Relaxed structures: Fm-3m HfB12(111) on C2/c ZnSiO3(100)

2 cells of HfB12(111) on 1 of ZnSiO3(100), with [10-1] along [001]; the film is strained by +1.5% and +1.0% in the plane and −0.1% along its normal. The learned potential PET-MAD placed the film on the substrate, for up to three pairs of terminations. DFT then relaxed up to 6 Å on each side of the interface, with the rest of the substrate held and the rest of the film rigid, and the same atoms of each slab alone.

The interface (72 B, 6 Hf, 48 O, 16 Si and 16 Zn atoms), relaxed in r2SCAN+rVV10:
158
Lattice="5.2836 0 0 0 9.1084 0 0 0 44.8" pbc="T T F"
Zn 5.172 0.915 7.173
O 0.855 2.437 7.505
Zn 0.038 6.565 7.505
O 3.457 6.562 7.465
O 3.376 0.818 7.649
O 0.697 8.326 7.705
O 4.047 4.088 7.791
O 1.326 5.003 7.751
Si 0.297 3.71 8.232
Si 2.955 5.248 8.204
Si 3.31 0.793 9.229
Si 0.705 8.4 9.344
O 4.833 0.364 9.798
O 2.956 5.303 9.845
O 2.199 8.814 9.809
O 0.362 3.775 9.869
O 0.28 6.927 9.902
O 2.929 2.171 9.994
Zn 1.35 2.385 11.003
Zn 3.999 3.555 11.005
Zn 1.368 5.464 11.043
Zn 3.976 6.663 10.974
O 5.099 2.204 12.121
O 2.351 3.783 12.137
O 4.993 5.326 12.137
O 2.457 6.904 12.121
O 3.324 0.255 12.308
O 0.682 8.853 12.308
Si 4.79 0.774 12.8
Si 2.149 8.335 12.8
Si 2.346 3.781 13.769
Si 4.987 5.328 13.769
O 3.812 4.299 14.261
O 1.171 4.809 14.261
O 4.785 0.771 14.432
O 2.037 2.35 14.448
O 4.679 6.758 14.448
O 2.143 8.337 14.432
Zn 3.119 0.946 15.551
Zn 0.477 2.155 15.551
Zn 3.119 6.954 15.551
Zn 0.477 8.162 15.551
O 1.452 0.771 16.671
O 4.2 2.35 16.654
O 1.559 6.758 16.654
O 4.094 8.337 16.671
O 2.425 4.299 16.841
O 5.067 4.809 16.841
Si 3.892 3.781 17.334
Si 1.25 5.328 17.334
Si 1.447 0.774 18.302
Si 4.089 8.335 18.302
O 2.913 0.255 18.795
O 0.272 8.853 18.795
O 1.249 5.314 18.95
O 1.12 2.183 19.024
O 3.866 3.783 18.971
O 3.786 6.902 18.97
Zn 2.209 6.708 20.012
Zn 4.856 2.427 20.137
Zn 2.192 3.598 20.081
Zn 4.831 5.5 20.072
O 0.503 3.963 21.139
O 0.655 6.884 21.082
O 3.274 2.188 21.186
O 3.141 5.416 21.254
O 1.689 0.113 21.546
O 4.315 8.894 21.535
Si 0.461 8.24 21.894
Si 3.097 0.801 21.998
Si 0.449 3.857 22.773
Si 3.065 5.37 22.869
O 0.287 2.321 23.122
O 1.857 4.427 23.389
O 4.525 4.841 23.366
O 0.451 7.846 23.537
O 3.163 0.81 23.611
O 2.648 6.839 23.579
B 1.446 7.212 24.318
Zn 4.505 1.841 24.555
Zn 3.903 8.324 24.639
B 1.441 7.218 26.021
B 0.296 2.626 26.389
B 3.928 2.692 26.363
B 4.772 4.058 26.4
B 2.856 8.071 26.5
Hf 2.136 4.431 27.083
Hf 4.755 0.117 27.202
B 0.455 6.769 27.339
B 2.33 0.393 27.522
B 1.294 1.902 27.532
B 4.689 5.301 27.483
B 3.918 6.927 27.474
B 3.036 2.022 27.566
B 1.328 6.115 28.84
B 3.058 6.109 28.829
B 1.292 0.033 28.948
B 1.283 3.102 28.945
B 0.426 4.601 28.914
B 0.429 7.673 28.926
B 0.378 1.581 29.042
B 3.954 1.575 29.038
B 3.066 3.119 28.995
B 3.927 4.587 28.987
B 3.071 0.023 29.103
B 3.922 7.671 29.083
B 1.305 1.045 30.439
B 2.16 2.613 30.432
B 0.467 5.629 30.385
B 3.922 5.659 30.399
B 4.874 7.16 30.438
B 3.067 1.092 30.475
Hf 4.837 3.116 31.104
Hf 2.195 7.67 31.104
B 0.448 0.59 31.784
B 3.942 0.594 31.781
B 2.191 3.604 31.78
B 1.3 5.148 31.781
B 3.09 5.144 31.784
B 4.833 8.159 31.78
B 1.35 0.082 33.228
B 3.043 0.08 33.228
B 0.45 1.625 33.226
B 3.942 1.626 33.222
B 1.298 3.087 33.226
B 3.093 3.089 33.222
B 0.402 4.634 33.228
B 3.992 4.636 33.228
B 1.3 6.18 33.222
B 3.092 6.179 33.226
B 0.451 7.643 33.222
B 3.94 7.641 33.226
B 4.838 1.093 34.646
B 2.196 5.647 34.646
B 1.307 4.106 34.688
B 3.09 4.11 34.686
B 0.448 8.664 34.686
B 3.949 8.66 34.688
Hf 2.198 1.666 35.237
Hf 4.84 6.22 35.237
B 4.838 2.107 35.959
B 2.197 6.662 35.959
B 0.483 3.566 36.083
B 3.918 3.574 36.079
B 1.277 8.128 36.079
B 3.125 8.12 36.083
B 0.564 1.944 37.348
B 3.206 6.498 37.348
B 1.352 0.378 37.376
B 3.045 0.376 37.382
B 3.837 1.943 37.353
B 0.404 4.93 37.382
B 3.994 4.933 37.376
B 1.195 6.497 37.353
B 1.342 3.443 37.67
B 3.061 3.444 37.672
B 0.42 7.998 37.672
B 3.984 7.997 37.67

The slab of C2/c ZnSiO3(100) alone (48 O, 16 Si and 16 Zn atoms), relaxed in r2SCAN+rVV10:
80
Lattice="5.2836 0 0 0 9.1084 0 0 0 30.24" pbc="T T F"
Zn 5.172 0.915 6.742
O 3.457 6.562 7.034
O 0.855 2.437 7.074
Zn 0.038 6.565 7.074
O 3.376 0.818 7.218
O 1.326 5.003 7.32
O 0.697 8.326 7.274
O 4.047 4.088 7.36
Si 0.297 3.71 7.801
Si 2.955 5.248 7.773
Si 3.31 0.793 8.799
Si 0.705 8.4 8.913
O 4.833 0.364 9.367
O 0.362 3.775 9.438
O 2.956 5.303 9.415
O 2.199 8.814 9.378
O 0.28 6.927 9.471
O 2.929 2.171 9.563
Zn 3.976 6.663 10.543
Zn 1.35 2.385 10.572
Zn 3.999 3.555 10.574
Zn 1.368 5.464 10.612
O 5.099 2.204 11.69
O 2.351 3.783 11.706
O 4.993 5.326 11.706
O 2.457 6.904 11.69
O 3.324 0.255 11.877
O 0.682 8.853 11.877
Si 4.79 0.774 12.37
Si 2.149 8.335 12.37
Si 2.346 3.781 13.338
Si 4.987 5.328 13.338
O 3.812 4.299 13.83
O 1.171 4.809 13.83
O 4.785 0.771 14.001
O 2.037 2.35 14.018
O 4.679 6.758 14.018
O 2.143 8.337 14.001
Zn 3.119 0.946 15.121
Zn 0.477 2.155 15.121
Zn 3.119 6.954 15.121
Zn 0.477 8.162 15.121
O 1.452 0.771 16.24
O 4.2 2.35 16.223
O 1.559 6.758 16.223
O 4.094 8.337 16.24
O 2.425 4.299 16.41
O 5.067 4.809 16.41
Si 3.892 3.781 16.903
Si 1.25 5.328 16.903
Si 1.447 0.774 17.871
Si 4.089 8.335 17.871
O 2.913 0.255 18.364
O 0.272 8.853 18.364
O 3.905 3.77 18.542
O 1.262 5.309 18.534
O 3.779 6.891 18.52
O 1.153 2.206 18.56
Zn 2.237 3.636 19.617
Zn 4.887 5.548 19.65
Zn 4.914 2.437 19.705
Zn 2.255 6.716 19.66
O 0.672 6.935 20.665
O 3.326 2.17 20.779
O 0.651 3.804 20.823
O 3.245 5.338 20.802
O 1.39 0.299 20.866
O 4.035 8.725 20.872
Si 2.888 0.698 21.329
Si 0.284 8.308 21.433
Si 3.308 5.389 22.437
Si 0.654 3.855 22.462
O 2.281 4.099 22.915
O 4.843 5.013 22.88
O 2.903 0.772 22.969
O 0.221 8.283 23.016
Zn 3.572 2.536 23.142
O 0.151 2.537 23.195
O 2.751 6.659 23.177
Zn 3.713 8.183 23.498

The strained slab of Fm-3m HfB12(111) alone (72 B and 6 Hf atoms), relaxed in r2SCAN+rVV10:
78
Lattice="5.2836 0 0 0 9.1084 0 0 0 25.6" pbc="T T F"
B 0.327 2.66 7.116
B 4.007 2.652 7.113
B 4.801 4.054 7.122
B 1.371 7.205 7.116
B 2.975 7.218 7.114
B 2.163 8.609 7.121
Hf 4.804 0.083 7.887
Hf 2.167 4.637 7.888
B 2.163 0.603 8.345
B 1.294 2.12 8.341
B 3.041 2.116 8.341
B 4.805 5.158 8.344
B 0.402 6.669 8.341
B 3.938 6.676 8.341
B 1.269 0.062 9.8
B 3.061 0.065 9.8
B 0.38 1.603 9.796
B 3.955 1.602 9.795
B 1.274 3.153 9.799
B 3.059 3.15 9.8
B 0.421 4.62 9.798
B 3.913 4.616 9.801
B 1.315 6.157 9.796
B 3.023 6.156 9.795
B 0.417 7.704 9.799
B 3.914 7.707 9.8
B 1.274 1.087 11.249
B 3.061 1.091 11.248
B 2.164 2.634 11.248
B 0.42 5.645 11.248
B 3.916 5.642 11.25
B 4.806 7.189 11.248
Hf 4.809 3.13 11.927
Hf 2.168 7.684 11.927
B 0.421 0.603 12.607
B 3.915 0.608 12.604
B 2.164 3.618 12.603
B 1.273 5.162 12.604
B 3.063 5.158 12.607
B 4.806 8.172 12.603
B 0.423 1.639 14.049
B 3.915 1.64 14.045
B 1.271 3.101 14.049
B 3.066 3.103 14.046
B 1.274 6.194 14.045
B 3.065 6.193 14.049
B 0.424 7.657 14.046
B 3.913 7.655 14.049
B 1.323 0.096 14.051
B 3.016 0.094 14.051
B 0.374 4.648 14.051
B 3.965 4.65 14.051
B 4.811 1.107 15.469
B 1.28 4.12 15.511
B 3.063 4.124 15.509
B 2.169 5.661 15.469
B 0.421 8.678 15.509
B 3.922 8.674 15.511
Hf 2.171 1.68 16.06
Hf 4.813 6.234 16.06
B 4.811 2.121 16.782
B 2.17 6.676 16.782
B 0.456 3.58 16.905
B 3.892 3.588 16.902
B 1.25 8.142 16.902
B 3.098 8.134 16.905
B 1.325 0.392 18.199
B 3.018 0.39 18.205
B 0.537 1.958 18.172
B 3.81 1.957 18.176
B 0.377 4.944 18.205
B 3.967 4.946 18.199
B 1.168 6.511 18.176
B 3.179 6.512 18.172
B 1.315 3.457 18.493
B 3.034 3.458 18.495
B 0.393 8.012 18.495
B 3.957 8.011 18.493

The interface (72 B, 6 Hf, 48 O, 16 Si and 16 Zn atoms), relaxed in r2SCAN+rVV10:
158
Lattice="5.2836 0 0 0 9.1084 0 0 0 44.8" pbc="T T F"
Zn 5.172 0.915 7.271
O 0.855 2.437 7.602
Zn 0.038 6.565 7.603
O 3.457 6.562 7.563
O 3.376 0.818 7.746
O 1.326 5.003 7.848
O 0.697 8.326 7.802
O 4.047 4.088 7.889
Si 0.297 3.71 8.33
Si 2.955 5.248 8.302
Si 3.31 0.793 9.327
Si 0.705 8.4 9.442
O 4.833 0.364 9.895
O 2.956 5.303 9.943
O 2.199 8.814 9.907
O 0.362 3.775 9.967
O 0.28 6.927 9.999
O 2.929 2.171 10.091
Zn 1.35 2.385 11.1
Zn 3.999 3.555 11.102
Zn 1.368 5.464 11.14
Zn 3.976 6.663 11.071
O 5.099 2.204 12.218
O 2.351 3.783 12.235
O 4.993 5.326 12.235
O 2.457 6.904 12.218
O 3.324 0.255 12.405
O 0.682 8.853 12.405
Si 4.79 0.774 12.898
Si 2.149 8.335 12.898
Si 2.346 3.781 13.866
Si 4.987 5.328 13.866
O 3.812 4.299 14.359
O 1.171 4.809 14.359
O 4.785 0.771 14.529
O 2.037 2.35 14.546
O 4.679 6.758 14.546
O 2.143 8.337 14.529
Zn 3.119 0.946 15.649
Zn 0.477 2.155 15.649
Zn 3.119 6.954 15.649
Zn 0.477 8.162 15.649
O 1.452 0.771 16.768
O 4.2 2.35 16.752
O 1.559 6.758 16.752
O 4.094 8.337 16.768
O 2.425 4.299 16.939
O 5.067 4.809 16.939
Si 3.892 3.781 17.432
Si 1.25 5.328 17.432
Si 1.447 0.774 18.4
Si 4.089 8.335 18.4
O 2.913 0.255 18.892
O 0.272 8.853 18.892
O 1.087 2.191 19.078
O 3.876 3.809 19.074
O 1.279 5.308 19.059
O 3.786 6.892 19.056
Zn 2.156 3.578 20.048
Zn 4.835 2.409 20.222
Zn 4.879 5.556 20.221
Zn 2.263 6.741 20.184
O 0.67 6.958 21.131
O 0.566 3.895 21.233
O 3.23 2.268 21.258
O 4.223 8.963 21.431
O 1.584 0.195 21.556
O 3.32 5.712 21.584
Si 3.013 0.828 21.971
Si 0.352 8.301 21.97
Si 0.628 3.7 22.853
Si 3.296 5.231 23.105
O 0.36 2.199 23.287
O 2.073 4.221 23.404
O 4.723 4.616 23.54
O 0.222 7.953 23.524
O 3.116 0.841 23.599
O 3.043 6.413 24.331
Zn 3.906 8.349 24.41
Zn 4.28 2.05 24.565
B 2.6 6.089 25.594
B 5.081 8.893 26.242
B 0.687 1.255 26.334
B 2.403 1.393 26.35
B 0.683 7.416 26.328
B 5.064 2.861 26.415
B 3.279 2.958 26.352
B 2.504 4.542 26.434
B 0.631 4.294 26.464
B 3.281 8.982 26.539
B 0.272 5.83 26.694
B 2.342 7.511 26.702
B 2.882 6.097 27.612
B 4.415 0.296 27.821
B 3.435 1.809 27.763
B 5.218 1.834 27.848
B 1.569 4.948 27.848
B 1.218 6.693 27.874
Hf 1.612 0.039 28.476
Hf 4.293 4.12 28.526
B 3.738 6.678 29.09
B 0.824 2.332 29.181
B 2.615 2.345 29.156
B 1.675 3.889 29.176
B 0.174 7.002 29.177
B 4.354 8.408 29.173
B 0.86 1.298 30.613
B 2.651 1.299 30.617
B 3.551 2.842 30.619
B 5.245 2.844 30.619
B 0.858 4.391 30.617
B 2.652 4.389 30.613
B 0.009 5.854 30.617
B 3.502 5.852 30.613
B 0.91 7.396 30.619
B 2.603 7.398 30.619
B 0.011 8.943 30.613
B 3.5 8.946 30.617
B 1.753 1.816 32.059
B 0.86 3.363 32.061
B 2.649 3.357 32.059
B 4.394 6.37 32.059
B 0.007 7.911 32.059
B 3.502 7.917 32.061
Hf 4.396 1.326 32.741
Hf 1.754 5.88 32.741
B 1.752 0.835 33.408
B 0.007 3.849 33.411
B 3.504 3.846 33.409
B 4.394 5.39 33.408
B 0.862 8.401 33.409
B 2.649 8.404 33.411
B 2.648 1.348 34.854
B 0.863 1.351 34.856
B 0.01 2.818 34.858
B 3.5 2.817 34.855
B 0.905 4.358 34.856
B 2.607 4.359 34.855
B 0.006 5.903 34.854
B 3.505 5.905 34.856
B 0.858 7.372 34.855
B 2.652 7.373 34.858
B 3.547 8.912 34.856
B 5.249 8.914 34.855
B 0.881 0.311 36.325
B 2.632 0.306 36.322
B 4.395 3.348 36.325
B 3.523 4.865 36.325
B 5.274 4.86 36.322
B 1.753 7.902 36.325
Hf 1.76 2.858 36.662
Hf 4.401 7.413 36.662
B 4.388 2.233 37.54
B 1.747 6.788 37.54
B 3.594 0.839 37.556
B 5.196 0.847 37.552
B 0.952 5.393 37.556
B 2.555 5.401 37.552

The strained slab of Fm-3m HfB12(111) alone (72 B and 6 Hf atoms), relaxed in r2SCAN+rVV10:
78
Lattice="5.2836 0 0 0 9.1084 0 0 0 25.6" pbc="T T F"
B 3.512 2.712 7.055
B 2.521 4.121 7.099
B 2.762 7.264 7.054
B 3.751 8.675 7.1
B 1.147 1.052 7.4
B 0.778 4.23 7.392
B 5.129 5.604 7.401
B 0.209 8.79 7.402
B 2.835 1.025 7.506
B 5.162 2.75 7.502
B 3.438 5.578 7.506
B 1.112 7.307 7.5
B 4.195 0.302 8.643
B 3.786 2.002 8.64
B 2.071 4.857 8.641
B 2.489 6.554 8.641
B 0.184 1.59 8.739
B 0.804 6.154 8.742
Hf 4.509 4.275 9.559
Hf 1.765 8.819 9.558
B 1.88 3.843 10.041
B 4.386 8.398 10.043
B 1.018 2.249 10.079
B 2.815 2.336 10.06
B 5.256 6.807 10.082
B 3.46 6.886 10.06
B 0.921 1.248 11.524
B 2.712 1.249 11.528
B 0.022 2.794 11.53
B 3.612 2.792 11.53
B 0.918 4.341 11.528
B 2.713 4.339 11.524
B 0.07 5.803 11.528
B 3.562 5.802 11.524
B 0.97 7.346 11.53
B 2.663 7.348 11.53
B 0.071 8.893 11.524
B 3.56 8.896 11.528
B 1.813 1.766 12.97
B 0.921 3.312 12.972
B 2.709 3.307 12.97
B 4.455 6.32 12.97
B 0.067 7.861 12.97
B 3.563 7.867 12.972
Hf 4.457 1.276 13.652
Hf 1.815 5.83 13.652
B 1.813 0.785 14.319
B 0.067 3.799 14.322
B 3.565 3.796 14.32
B 4.455 5.34 14.319
B 0.923 8.351 14.32
B 2.709 8.354 14.322
B 0.924 1.301 15.767
B 2.708 1.298 15.765
B 0.07 2.768 15.769
B 3.561 2.767 15.766
B 0.966 4.308 15.767
B 2.668 4.309 15.766
B 0.067 5.853 15.765
B 3.565 5.855 15.767
B 0.919 7.322 15.766
B 2.712 7.322 15.769
B 0.026 8.864 15.766
B 3.607 8.862 15.767
B 0.942 0.261 17.236
B 2.693 0.256 17.233
B 4.455 3.298 17.236
B 0.051 4.81 17.233
B 3.584 4.815 17.236
B 1.814 7.852 17.236
Hf 1.82 2.808 17.573
Hf 4.462 7.363 17.573
B 3.655 0.789 18.467
B 5.257 0.797 18.463
B 4.449 2.183 18.451
B 1.013 5.343 18.467
B 2.615 5.351 18.463
B 1.807 6.738 18.451
